Relaxed structures: Fd-3m LaNi2(100) on Fd-3m Si(100)

5 cells of LaNi2(100) on 9 of Si(100), with [01-3] along [011]; the film is strained by +0.1% and +0.1% in the plane and −0.1% along its normal. The learned potential PET-MAD placed the film on the substrate, for up to three pairs of terminations. DFT then relaxed up to 6 Å on each side of the interface, with the rest of the substrate held and the rest of the film rigid, and the same atoms of each slab alone.

The interface (18 H, 35 La, 70 Ni and 153 Si atoms), relaxed in r2SCAN+rVV10:
276
Lattice="11.5209 0 0 0 11.5209 0 0 0 50.4" pbc="T T F"
H 1.923 1.66 7.234
H 5.763 1.66 7.234
H 9.603 1.66 7.234
H 1.923 5.5 7.234
H 5.763 5.5 7.234
H 9.603 5.5 7.234
H 1.923 9.34 7.234
H 5.763 9.34 7.234
H 9.603 9.34 7.234
H 1.915 3.691 8.384
H 5.755 3.691 8.384
H 9.595 3.691 8.384
H 1.915 7.531 8.384
H 5.755 7.531 8.384
H 9.595 7.531 8.384
H 1.915 11.371 8.384
H 5.755 11.371 8.384
H 9.595 11.371 8.384
Si 1.92 2.223 8.607
Si 5.76 2.223 8.607
Si 9.601 2.223 8.607
Si 1.92 6.063 8.607
Si 5.76 6.063 8.607
Si 9.601 6.063 8.607
Si 1.92 9.904 8.607
Si 5.76 9.904 8.607
Si 9.601 9.904 8.607
Si 3.839 1.896 9.899
Si 7.679 1.896 9.899
Si 11.52 1.896 9.899
Si 3.839 5.736 9.899
Si 7.679 5.736 9.899
Si 11.52 5.736 9.899
Si 3.839 9.576 9.899
Si 7.679 9.576 9.899
Si 11.52 9.576 9.899
Si 0 3.818 11.255
Si 3.841 3.818 11.255
Si 7.681 3.818 11.255
Si 0 7.658 11.255
Si 3.841 7.658 11.255
Si 7.681 7.658 11.255
Si 0 11.498 11.255
Si 3.841 11.498 11.255
Si 7.681 11.498 11.255
Si 1.92 0.002 12.611
Si 5.76 0.002 12.611
Si 9.6 0.002 12.611
Si 1.92 3.842 12.611
Si 5.76 3.842 12.611
Si 9.6 3.842 12.611
Si 1.92 7.683 12.611
Si 5.76 7.683 12.611
Si 9.6 7.683 12.611
Si 1.92 1.92 13.966
Si 5.76 1.92 13.966
Si 9.601 1.92 13.966
Si 1.92 5.76 13.966
Si 5.76 5.76 13.966
Si 9.601 5.76 13.966
Si 1.92 9.601 13.966
Si 5.76 9.601 13.966
Si 9.601 9.601 13.966
Si 0 1.92 15.323
Si 3.84 1.92 15.323
Si 7.681 1.92 15.323
Si 0 5.76 15.323
Si 3.84 5.76 15.323
Si 7.681 5.76 15.323
Si 0 9.601 15.323
Si 3.84 9.601 15.323
Si 7.681 9.601 15.323
Si 0 0 16.681
Si 3.84 0 16.681
Si 7.681 0 16.681
Si 0 3.84 16.681
Si 3.84 3.84 16.681
Si 7.681 3.84 16.681
Si 0 7.681 16.681
Si 3.84 7.681 16.681
Si 7.681 7.681 16.681
Si 1.92 0 18.039
Si 5.76 0 18.039
Si 9.601 0 18.039
Si 1.92 3.84 18.039
Si 5.76 3.84 18.039
Si 9.601 3.84 18.039
Si 1.92 7.681 18.039
Si 5.76 7.681 18.039
Si 9.601 7.681 18.039
Si 1.92 1.92 19.397
Si 5.76 1.92 19.397
Si 9.601 1.92 19.397
Si 1.92 5.76 19.397
Si 5.76 5.76 19.397
Si 9.601 5.76 19.397
Si 1.92 9.601 19.397
Si 5.76 9.601 19.397
Si 9.601 9.601 19.397
Si 0 1.92 20.754
Si 3.84 1.92 20.754
Si 7.681 1.92 20.754
Si 0 5.76 20.754
Si 3.84 5.76 20.754
Si 7.681 5.76 20.754
Si 0 9.601 20.754
Si 3.84 9.601 20.754
Si 7.681 9.601 20.754
Si 0 0 22.112
Si 3.84 0 22.112
Si 7.681 0 22.112
Si 0 3.84 22.112
Si 3.84 3.84 22.112
Si 7.681 3.84 22.112
Si 0 7.681 22.112
Si 3.84 7.681 22.112
Si 7.681 7.681 22.112
Si 1.92 0 23.47
Si 5.76 0 23.47
Si 9.601 0 23.47
Si 1.92 3.84 23.47
Si 5.76 3.84 23.47
Si 9.601 3.84 23.47
Si 1.92 7.681 23.47
Si 5.76 7.681 23.47
Si 9.601 7.681 23.47
Si 1.92 1.92 24.828
Si 5.76 1.92 24.828
Si 9.601 1.92 24.828
Si 1.92 5.76 24.828
Si 5.76 5.76 24.828
Si 9.601 5.76 24.828
Si 1.92 9.601 24.828
Si 5.76 9.601 24.828
Si 9.601 9.601 24.828
Si 11.491 2.007 26.14
Si 7.66 5.81 26.103
Si 3.856 1.754 26.181
Si 7.69 1.912 26.162
Si 3.845 5.715 26.21
Si 0.023 5.842 26.203
Si 3.826 9.574 26.233
Si 7.692 9.579 26.249
Si 11.502 9.609 26.211
Si 11.491 0.1 27.442
Si 7.62 3.897 27.395
Si 3.877 3.684 27.464
Si 11.437 3.912 27.531
Si 7.642 0.036 27.574
Si 3.715 7.635 27.613
Si 7.73 7.594 27.602
Si 11.476 7.725 27.661
Si 3.845 11.43 27.764
Si 1.926 3.519 28.747
Si 9.398 4.55 28.73
Si 9.602 0.354 28.793
Si 5.728 7.67 28.819
Si 1.735 0.538 28.897
Si 5.819 3.74 28.883
Si 9.6 7.081 29.031
Si 5.881 0.07 29.137
Si 1.763 7.885 29.185
Si 2.683 5.641 29.572
Si 4.988 5.68 29.826
Si 2.701 10.033 29.793
Si 9.089 2.341 30.005
Si 6.548 9.461 30.052
Si 6.751 2.332 30.631
Ni 10.365 0.726 30.843
La 3.63 1.962 30.777
Ni 8.32 4.301 30.82
La 0.048 4.503 30.804
Ni 10.562 7.742 31.028
Ni 1.191 11.309 30.983
Si 10.472 10.004 31.139
Ni 1.489 6.701 31.191
Ni 5.851 4.247 31.307
Ni 8.316 8.73 31.396
Si 8.899 6.336 31.525
Ni 3.595 5.541 31.641
Ni 3.715 10.748 31.657
La 7.929 0.021 32.001
Si 0.479 1.609 32.017
Ni 5.81 9.931 32.044
La 5.8 7.236 32.241
La 1.573 9.016 32.46
Ni 6.314 2.347 33
Ni 7.554 5.017 33.09
Ni 11.054 11.328 33.094
Ni 1.83 5.148 33.208
La 9.334 2.907 33.28
Ni 9.896 9.287 33.306
Ni 5.162 0.279 33.419
Ni 0.89 3.114 33.425
Ni 3.15 7.132 33.502
Ni 8.524 7.179 33.533
Ni 4.166 9.447 33.68
La 11.271 6.727 33.805
La 4.566 4.384 33.894
La 2.434 0.459 34.027
La 7.118 9.476 34.435
Ni 7.109 0.9 34.991
Ni 9.349 11.226 34.97
Ni 9.2 5.344 35.14
Ni 0.136 9.959 35.097
Ni 4.712 1.966 35.155
Ni 11.502 4.304 35.207
Ni 6.89 6.489 35.154
Ni 4.744 7.653 35.214
Ni 2.367 8.853 35.244
Ni 2.356 3.169 35.286
La 11.369 1.416 35.775
La 7.1 3.615 35.849
La 2.381 6.038 35.937
La 4.629 10.664 36.035
La 9.493 8.252 36.071
Ni 2.967 1.389 36.93
Ni 8.726 1.383 36.921
Ni 4.118 3.687 36.921
Ni 9.88 3.693 36.93
Ni 5.272 5.997 36.93
Ni 11.03 5.991 36.921
Ni 0.663 8.301 36.93
Ni 6.422 8.295 36.921
Ni 1.814 10.599 36.921
Ni 7.576 10.606 36.93
La 5.847 1.385 37.835
La 1.238 3.69 37.835
La 8.151 5.994 37.835
La 3.543 8.298 37.835
La 10.455 10.602 37.835
Ni 1.246 0.806 38.731
Ni 10.452 1.964 38.734
Ni 8.159 3.11 38.731
Ni 5.843 4.269 38.734
Ni 3.55 5.415 38.731
Ni 1.235 6.573 38.734
Ni 10.463 7.719 38.731
Ni 8.147 8.877 38.734
Ni 5.855 10.023 38.731
Ni 3.539 11.181 38.734
La 8.152 0.234 39.621
La 3.543 2.539 39.621
La 10.456 4.843 39.621
La 5.848 7.147 39.621
La 1.239 9.451 39.621
Ni 5.245 0.186 40.557
Ni 11.056 0.28 40.558
Ni 0.637 2.49 40.557
Ni 6.447 2.584 40.558
Ni 7.55 4.794 40.557
Ni 1.839 4.888 40.558
Ni 2.941 7.098 40.557
Ni 8.752 7.193 40.558
Ni 9.854 9.402 40.557
Ni 4.143 9.497 40.558
La 2.385 0.233 41.448
La 9.298 2.537 41.448
La 4.689 4.841 41.448
La 0.081 7.145 41.448
La 6.994 9.449 41.448
Ni 6.962 0.825 42.22
Ni 4.732 1.947 42.214
Ni 2.353 3.129 42.22
Ni 0.123 4.251 42.214
Ni 9.266 5.433 42.22
Ni 7.036 6.555 42.214
Ni 4.657 7.737 42.22
Ni 2.427 8.859 42.214
Ni 0.049 10.041 42.22
Ni 9.34 11.163 42.214
La 0.077 1.386 43.307
La 6.989 3.69 43.307
La 2.381 5.994 43.307
La 9.293 8.299 43.307
La 4.685 10.603 43.307

The strained slab of Fd-3m LaNi2(100) alone (35 La and 70 Ni atoms), relaxed in r2SCAN+rVV10:
105
Lattice="11.5209 0 0 0 11.5209 0 0 0 25.6" pbc="T T F"
La 8.002 0.222 7.046
Ni 1.056 0.804 7.063
Ni 10.298 1.937 7.063
La 3.376 2.534 7.061
Ni 7.979 3.121 7.061
Ni 5.7 4.253 7.063
La 10.271 4.848 7.06
Ni 3.363 5.413 7.067
Ni 1.085 6.555 7.067
La 5.708 7.126 7.052
Ni 10.28 7.725 7.061
Ni 8 8.858 7.061
La 1.056 9.458 7.053
Ni 5.671 10.029 7.064
Ni 3.394 11.169 7.066
Ni 10.827 0.148 8.582
Ni 5.143 0.308 8.585
Ni 6.222 2.464 8.589
Ni 0.534 2.597 8.588
Ni 1.612 4.754 8.586
Ni 7.45 4.91 8.583
Ni 8.529 7.07 8.583
Ni 2.84 7.213 8.591
Ni 3.917 9.369 8.59
Ni 9.749 9.512 8.584
La 2.229 0.225 9.39
La 9.138 2.528 9.387
La 4.53 4.841 9.39
La 11.452 7.141 9.389
La 6.829 9.45 9.384
Ni 6.852 0.796 10.324
Ni 4.512 1.967 10.323
Ni 2.243 3.095 10.323
Ni 11.422 4.266 10.322
Ni 9.158 5.403 10.32
Ni 6.818 6.575 10.322
Ni 4.548 7.707 10.325
Ni 2.208 8.877 10.325
Ni 11.459 10.009 10.322
Ni 9.119 11.178 10.322
La 11.442 1.378 11.224
La 6.836 3.684 11.224
La 2.227 5.985 11.224
La 9.136 8.291 11.223
La 4.531 10.597 11.225
Ni 2.803 1.383 12.145
Ni 8.562 1.377 12.135
Ni 3.954 3.681 12.135
Ni 9.716 3.687 12.145
Ni 5.107 5.991 12.145
Ni 10.866 5.985 12.135
Ni 0.499 8.295 12.145
Ni 6.258 8.289 12.135
Ni 1.65 10.593 12.135
Ni 7.412 10.599 12.145
La 5.683 1.379 13.049
La 1.074 3.683 13.049
La 7.987 5.987 13.049
La 3.379 8.292 13.049
La 10.291 10.596 13.049
Ni 1.082 0.8 13.946
Ni 10.287 1.958 13.949
Ni 7.995 3.104 13.946
Ni 5.679 4.262 13.949
Ni 3.386 5.408 13.946
Ni 1.071 6.566 13.949
Ni 10.299 7.713 13.946
Ni 7.983 8.871 13.949
Ni 5.69 10.017 13.946
Ni 3.375 11.175 13.949
La 7.988 0.228 14.835
La 3.379 2.532 14.835
La 10.292 4.837 14.835
La 5.684 7.141 14.835
La 1.075 9.445 14.835
Ni 5.081 0.18 15.771
Ni 10.892 0.274 15.773
Ni 0.473 2.484 15.771
Ni 6.283 2.578 15.773
Ni 7.385 4.788 15.771
Ni 1.675 4.882 15.773
Ni 2.777 7.092 15.771
Ni 8.587 7.187 15.773
Ni 9.69 9.396 15.771
Ni 3.979 9.491 15.773
La 2.221 0.227 16.663
La 9.133 2.531 16.663
La 4.525 4.835 16.663
La 11.438 7.139 16.663
La 6.829 9.443 16.663
Ni 6.797 0.819 17.435
Ni 4.567 1.94 17.428
Ni 2.189 3.123 17.435
Ni 11.48 4.245 17.428
Ni 9.102 5.427 17.435
Ni 6.872 6.549 17.428
Ni 4.493 7.731 17.435
Ni 2.263 8.853 17.428
Ni 11.406 10.035 17.435
Ni 9.176 11.157 17.428
La 11.434 1.38 18.522
La 6.825 3.684 18.522
La 2.217 5.988 18.522
La 9.129 8.292 18.522
La 4.521 10.596 18.522
